Relaxed crystal structures

PtTeICl (P21/m), relaxed in optB86b-vdW:
{"group": "P2_1/m", "cell": {"a": 7.091, "b": 3.985, "c": 7.619, "beta": 107.55}, "sites": [["Pt", "2e", 0.2462, 0.25, 0.0052], ["Te", "2e", 0.9808, 0.25, 0.1871], ["I", "2e", 0.5041, 0.25, 0.7908], ["Cl", "2e", 0.7996, 0.25, 0.5352]]}

Te2I (Pmmm), relaxed in optB86b-vdW:
{"group": "Pmmm", "cell": {"a": 3.129, "b": 3.662, "c": 8.993}, "sites": [["Te", "2q", 0, 0, 0.3479], ["I", "1f", 0.5, 0.5, 0]]}

NeTe2 (Pmmm), relaxed in optB86b-vdW:
{"group": "Pmmm", "cell": {"a": 3.207, "b": 3.679, "c": 8.323}, "sites": [["Te", "2q", 0, 0, 0.3381], ["Ne", "1f", 0.5, 0.5, 0]]}

TeI (R-3m), relaxed in optB86b-vdW:
{"group": "R-3m", "cell": {"a": 4.261, "c": 27.708}, "sites": [["Te", "6c", 0, 0, 0.3653], ["I", "6c", 0, 0, 0.1105]]}

Te2ICl (R3m), relaxed in vdW-DF-cx:
{"group": "R3m", "cell": {"a": 4.152, "c": 25.951}, "sites": [["Te", "3a", 0, 0, 0.2994], ["Te", "3a", 0, 0, 0.7016], ["I", "3a", 0, 0, 0.1188], ["Cl", "3a", 0, 0, 0.8986]]}

Te4I3Cl (Pm), relaxed in optB86b-vdW:
{"group": "Pm", "cell": {"a": 7.445, "b": 4.172, "c": 9.442, "beta": 105.02}, "sites": [["Te", "1a", 0.7, 0, 0.098], ["Te", "1b", 0.2018, 0.5, 0.0947], ["Te", "1a", 0.2932, 0, 0.8976], ["Te", "1b", 0.7869, 0.5, 0.8971], ["I", "1a", 0.0576, 0, 0.3356], ["I", "1b", 0.5453, 0.5, 0.3387], ["I", "1a", 0.8279, 0, 0.6609], ["Cl", "1b", 0.3353, 0.5, 0.7014]]}

TeI (Cm), relaxed in optB86b-vdW:
{"group": "Cm", "cell": {"a": 7.486, "b": 4.228, "c": 9.642, "beta": 105.04}, "sites": [["Te", "2a", 0, 0, 0], ["Te", "2a", 0.4088, 0, 0.1938], ["I", "2a", 0.5372, 0, 0.7662], ["I", "2a", 0.7604, 0, 0.4288]]}

Te5I2 (R-3m), relaxed in vdW-DF-cx:
{"group": "R-3m", "cell": {"a": 4.231, "c": 45.71}, "sites": [["Te", "3a", 0, 0, 0], ["Te", "6c", 0, 0, 0.3792], ["Te", "6c", 0, 0, 0.2478], ["I", "6c", 0, 0, 0.1333]]}

TeI (R-3m), relaxed in r2SCAN:
{"group": "R-3m", "cell": {"a": 4.306, "c": 28.526}, "sites": [["Te", "6c", 0, 0, 0.303], ["I", "6c", 0, 0, 0.1061]]}

TeI (P-3m1), relaxed in vdW-DF-cx:
{"group": "P-3m1", "cell": {"a": 4.208, "c": 9.88}, "sites": [["Te", "2d", "1/3", "2/3", 0.0902], ["I", "2c", 0, 0, 0.3109]]}

TeI (Cm), relaxed in optB86b-vdW:
{"group": "Cm", "cell": {"a": 7.582, "b": 4.215, "c": 9.471, "beta": 103.3}, "sites": [["Te", "2a", 0, 0, 0], ["Te", "2a", 0.7045, 0, 0.1969], ["I", "2a", 0.3232, 0, 0.7634], ["I", "2a", 0.5145, 0, 0.4349]]}
